Relaxed point defects in Tl4Nb4O13 (Pmma)

Each is one defect in a periodic cell, named by the atoms that it adds and removes. Nearby atoms may have rearranged, and its site needn't be the most stable one. Unless it was free, the lattice is the bulk crystal's, which may come from another functional.

One O vacancy (Nb16O51Tl16), relaxed in r2SCAN:
83
Lattice="7.4885 -7.4872 0 -14.977 0 0 0 0 -10.6875" pbc="T T T"
Tl -14.941 0 -10.588
Tl -11.269 0 -10.588
O -5.616 -3.746 -9.991
O 1.872 -3.742 -9.991
O -5.616 0 -9.64
O -0.455 -5.237 -9.314
O 4.199 -5.237 -9.314
O -7.971 -5.067 -9.265
O -3.262 -5.067 -9.265
O -10.75 -2.42 -9.265
O -0.482 -2.42 -9.265
O -7.944 -2.251 -9.314
O -3.289 -2.251 -9.314
O -9.397 0 -8.589
O -1.836 0 -8.589
Tl -5.616 -5.677 -8.063
Nb -9.382 -5.59 -8.058
Nb -1.851 -5.59 -8.058
Nb -9.339 -1.897 -8.058
Nb -1.894 -1.897 -8.058
Tl -13.105 -1.81 -8.063
Tl 1.872 -5.502 -7.972
Tl -5.616 -1.985 -7.972
O -9.361 -3.744 -7.301
O -1.872 -3.744 -7.301
O -7.974 -6.103 -6.601
O -3.259 -6.103 -6.601
O -0.515 -6.106 -6.59
O 4.259 -6.106 -6.59
O -10.747 -1.384 -6.601
O -8.004 -1.381 -6.59
O -3.229 -1.381 -6.59
O -0.485 -1.384 -6.601
O -5.616 0 -5.868
O -13.105 0 -5.842
Tl -7.43 -3.76 -5.4
Tl -3.803 -3.76 -5.4
Tl 0.058 -3.727 -5.4
Tl 3.686 -3.727 -5.4
Nb -11.187 0 -5.376
Nb -7.527 0 -5.369
Nb -3.706 0 -5.369
Nb -0.046 0 -5.376
O -9.361 0 -4.538
O -1.872 0 -4.538
O -7.027 -6.08 -3.907
O -4.206 -6.08 -3.907
O 0.465 -6.094 -3.909
O 3.279 -6.094 -3.909
O -11.695 -1.407 -3.907
O -7.023 -1.393 -3.909
O -4.21 -1.393 -3.909
O 0.462 -1.407 -3.907
O 1.872 -3.757 -3.184
O -5.616 -3.73 -3.184
Nb -5.616 -5.674 -2.692
Tl -9.401 -5.551 -2.683
Tl -1.831 -5.551 -2.683
Nb 1.872 -5.61 -2.713
Tl -9.32 -1.936 -2.683
Nb -5.616 -1.877 -2.713
Tl -1.913 -1.936 -2.683
Nb -13.105 -1.813 -2.692
O -13.105 0 -1.949
O -5.616 0 -1.871
O -7.035 -5.116 -1.272
O -4.198 -5.116 -1.272
O -11.686 -2.371 -1.272
O 0.453 -2.371 -1.272
O -9.113 0 -1.316
O -2.119 0 -1.316
O 0.452 -5.223 -1.233
O 3.292 -5.223 -1.233
O -7.037 -2.264 -1.233
O -4.196 -2.264 -1.233
O -9.361 -3.744 -0.547
O -1.872 -3.744 -0.547
Tl -7.351 0 -0.183
Tl -3.882 0 -0.183
Nb -7.462 -3.746 -0.023
Nb -3.771 -3.746 -0.023
Nb 0.027 -3.741 -0.023
Nb 3.717 -3.741 -0.023
